Relaxed surfaces of HfY2N3 (P-3m1)

Miller indices refer to the conventional cell with roughly a = 3.4 Å, c = 8.4 Å. A slab's termination, or an adsorbate's site, needn't be the most stable one. Unless it was free, the lattice is the bulk crystal's, which may come from another functional.

A (01-12) slab (5 Hf, 15 N and 10 Y atoms), relaxed in r2SCAN:
30
Lattice="3.3461 0 0 0 10.1263 0 0 0 24.9931" pbc="T T F"
N 0 3.371 7.728
Y 1.673 5.089 7.729
Y 1.673 1.671 7.777
N 0 6.978 7.767
N 0 10.013 7.894
Hf 1.673 8.477 7.973
N 1.673 5.055 10.037
N 1.673 8.561 10.038
N 1.673 1.557 10.147
Y 0 3.343 10.137
Hf 0 0.045 10.186
Y 0 6.728 10.157
N 0 0.1 12.416
Hf 1.673 1.658 12.497
Y 1.673 4.998 12.505
N 0 6.722 12.497
Y 1.673 8.445 12.488
N 0 3.217 12.577
N 1.673 1.759 14.846
Hf 0 3.272 14.807
Y 0 6.715 14.836
Y 0 10.101 14.856
N 1.673 4.882 14.955
N 1.673 8.388 14.956
Hf 1.673 4.966 17.02
N 0 3.43 17.099
Y 1.673 1.646 17.216
N 0 6.465 17.226
Y 1.673 8.354 17.264
N 0 10.073 17.265

A (01-12) slab with Y2 beyond the crystal's formula (10 Hf, 30 N and 22 Y atoms), relaxed in r2SCAN:
62
Lattice="3.3461 0 0 0 20.2527 0 0 0 27.3693" pbc="T T F"
Y 1.673 5.341 7.627
Y 1.673 14.96 7.631
N 0 13.422 7.722
N 0 6.994 7.757
Y 1.673 11.686 7.822
N 0 10.005 7.928
Hf 1.673 8.52 8.017
N 1.673 5.008 9.936
N 1.673 15.211 9.947
Y 0 3.23 10.039
Y 0 17.01 10.025
Y 0 6.699 10.146
N 1.673 8.555 10.085
Y 0 13.486 10.124
Hf 0 10.167 10.221
N 1.673 11.677 10.204
N 1.673 18.789 10.196
N 1.673 1.521 10.32
Hf 0 0.013 10.379
N 0 16.839 12.415
N 0 0.092 12.453
Hf 1.673 1.699 12.547
N 0 3.213 12.509
Y 1.673 4.979 12.456
N 0 6.706 12.481
Y 1.673 8.437 12.494
N 0 10.233 12.462
Hf 1.673 11.794 12.517
Y 1.673 15.141 12.451
N 0 13.349 12.587
Y 1.673 18.519 12.555
Hf 0 3.276 14.822
Y 0 6.709 14.814
N 1.673 11.879 14.782
N 1.673 1.762 14.86
N 1.673 4.883 14.916
Y 0 10.087 14.918
Hf 0 13.434 14.852
N 1.673 14.995 14.907
Y 0 16.791 14.875
N 1.673 18.522 14.888
Y 0 20.249 14.913
N 1.673 8.389 14.954
N 0 3.454 17.05
Hf 1.673 4.963 16.99
Hf 1.673 15.061 17.148
N 0 6.439 17.173
Y 1.673 11.742 17.246
N 0 13.551 17.166
Y 1.673 18.529 17.223
Y 1.673 1.745 17.33
Y 1.673 8.218 17.345
N 0 16.673 17.284
N 0 10.017 17.423
N 0 20.22 17.433
N 1.673 15.223 19.441
Hf 0 16.708 19.352
Y 0 13.542 19.548
N 1.673 11.806 19.647
N 1.673 18.234 19.612
Y 0 10.268 19.738
Y 0 19.887 19.742

A (01-12) slab with N2Y4 beyond the crystal's formula (8 Hf, 26 N and 20 Y atoms), relaxed in r2SCAN:
54
Lattice="3.3461 0 0 0 20.2527 0 0 0 24.9931" pbc="T T F"
Y 1.673 14.877 7.577
N 0 13.311 7.703
Y 1.673 1.781 7.753
N 0 3.383 7.776
Y 1.673 5.132 7.813
Y 1.673 11.595 7.829
N 0 6.917 7.874
N 0 9.91 7.974
Hf 1.673 8.4 8.088
N 1.673 15.185 9.847
Y 0 17.001 9.929
N 1.673 5.055 10.13
Y 0 13.449 10.102
N 1.673 18.792 10.091
Hf 0 0.006 10.194
N 1.673 1.59 10.18
Y 0 3.322 10.166
N 1.673 8.517 10.164
N 1.673 11.629 10.185
Y 0 6.715 10.279
Hf 0 10.109 10.281
N 0 16.869 12.3
N 0 0.118 12.364
Y 1.673 15.164 12.352
Y 1.673 18.567 12.433
Hf 1.673 1.658 12.497
N 0 10.214 12.481
Hf 1.673 11.785 12.497
N 0 13.355 12.512
N 0 3.199 12.629
Y 1.673 5.003 12.56
Y 1.673 8.405 12.641
N 0 6.701 12.693
Hf 0 13.46 14.712
Y 0 16.855 14.714
N 1.673 1.727 14.813
Hf 0 3.311 14.799
N 1.673 11.941 14.808
N 1.673 15.053 14.829
Y 0 20.248 14.827
N 1.673 4.778 14.902
Y 0 10.121 14.891
N 1.673 18.514 14.863
Y 0 6.569 15.064
N 1.673 8.385 15.146
Hf 1.673 15.17 16.905
N 0 13.66 17.019
N 0 16.652 17.119
Y 1.673 1.536 17.24
Y 1.673 11.975 17.164
Y 1.673 18.437 17.18
N 0 20.187 17.217
N 0 10.259 17.29
Y 1.673 8.693 17.416

A (01-12) slab with HfNY2 beyond the crystal's formula (5 Hf, 13 N and 10 Y atoms), relaxed in r2SCAN:
28
Lattice="3.3461 0 0 0 10.1263 0 0 0 24.9931" pbc="T T F"
Y 1.673 5.302 7.671
Y 1.673 1.5 7.76
N 0 6.956 7.752
N 0 10.007 7.891
Hf 1.673 8.488 8.006
N 1.673 5.051 9.993
N 1.673 8.555 10.074
Hf 0 0.046 10.199
N 1.673 1.546 10.173
Y 0 3.335 10.158
Y 0 6.732 10.166
N 0 0.098 12.454
Hf 1.673 1.658 12.497
N 0 3.219 12.539
Y 1.673 5 12.503
N 0 6.722 12.497
Y 1.673 8.444 12.49
N 1.673 1.771 14.82
Hf 0 3.271 14.794
Y 0 6.711 14.827
Y 0 10.108 14.835
N 1.673 4.888 14.919
N 1.673 8.393 15
Hf 1.673 4.955 16.987
N 0 3.437 17.103
Y 1.673 1.817 17.233
N 0 6.487 17.241
Y 1.673 8.141 17.322
